Relaxed structures: In0.6875Ga0.3125As/InAs0.5Sb0.5 on GaSb(001)

Each layer is strained to the substrate's lattice, and an alloy is one quasirandom cell.

A superlattice of the two layers (As38Ga6In42Sb10), relaxed in r2SCAN:
96
Lattice="8.6394 0 0 0 8.6394 0 0 0 36.8808" pbc="T T T"
In 4.314 4.231 0.616
In 0.004 4.31 0.563
In 8.619 0.011 0.651
Ga 4.334 0.075 0.679
As 2.262 0.024 2.074
As 6.371 0.034 2.098
As 2.146 4.303 2.1
As 6.491 4.293 2.085
In 2.183 2.168 3.639
In 2.205 6.477 3.59
In 6.436 6.467 3.561
In 6.455 2.18 3.651
As 8.623 6.489 5.028
As 0.002 2.158 5.122
As 4.316 2.272 5.21
As 4.34 6.377 5.154
Ga 4.334 4.349 6.6
In 8.616 4.356 6.59
In 4.34 8.621 6.576
In 8.613 8.609 6.58
As 2.264 4.425 7.982
As 2.159 8.541 8.037
As 6.474 0.001 8.12
As 6.368 4.326 8.064
In 2.193 2.17 9.4
Ga 6.438 2.162 9.415
Ga 2.198 6.48 9.391
Ga 6.443 6.484 9.405
As 8.539 2.188 10.736
As 0.003 6.453 10.652
As 4.318 6.566 10.771
As 4.412 2.075 10.858
In 4.344 4.348 12.247
In 8.614 4.345 12.243
Ga 4.336 8.616 12.209
In 8.63 8.617 12.177
As 2.258 8.634 13.603
As 6.387 8.61 13.612
As 2.161 4.325 13.723
As 6.478 4.344 13.776
In 2.198 2.13 15.182
In 6.444 2.106 15.168
In 2.183 6.509 15.204
In 6.464 6.533 15.232
As 8.632 2.111 16.645
As 4.331 2.135 16.742
As 0.004 6.522 16.715
As 4.322 6.508 16.759
In 8.579 4.288 18.135
In 4.399 4.319 18.228
In 0.004 0.028 18.26
In 4.318 0.004 18.309
As 2.141 0.031 19.813
As 6.5 0.017 19.797
Sb 2.137 4.303 19.84
As 6.52 4.295 19.778
In 6.551 6.474 21.277
In 6.494 2.155 21.352
In 2.073 6.597 21.407
In 2.159 2.056 21.484
As 4.366 2.104 22.941
As 8.604 2.124 22.948
As 8.59 6.523 22.944
Sb 4.354 6.506 22.993
In 8.631 4.325 24.408
In 8.555 0.004 24.529
In 4.319 4.186 24.529
In 4.429 0.106 24.656
Sb 2.131 0.038 26.234
As 6.535 0.054 26.214
Sb 2.115 4.267 26.209
Sb 6.516 4.288 26.211
In 6.486 6.593 27.774
In 6.577 2.069 27.901
In 2.17 6.461 27.9
In 2.04 2.163 28.028
Sb 4.351 2.128 29.582
As 8.584 2.123 29.597
Sb 4.372 6.518 29.58
Sb 8.601 6.493 29.578
In 8.53 4.211 31.184
In 8.634 0.085 31.255
In 4.456 4.322 31.27
In 4.314 0.004 31.374
As 2.116 0.045 32.83
As 6.514 0.03 32.831
Sb 2.15 4.285 32.828
As 6.516 4.272 32.89
In 6.567 6.498 34.327
In 6.465 2.117 34.449
In 2.052 6.583 34.392
In 2.18 2.063 34.514
As 4.336 2.028 36.046
As 8.627 2.129 35.967
As 8.613 6.508 35.977
Sb 4.327 6.59 35.995
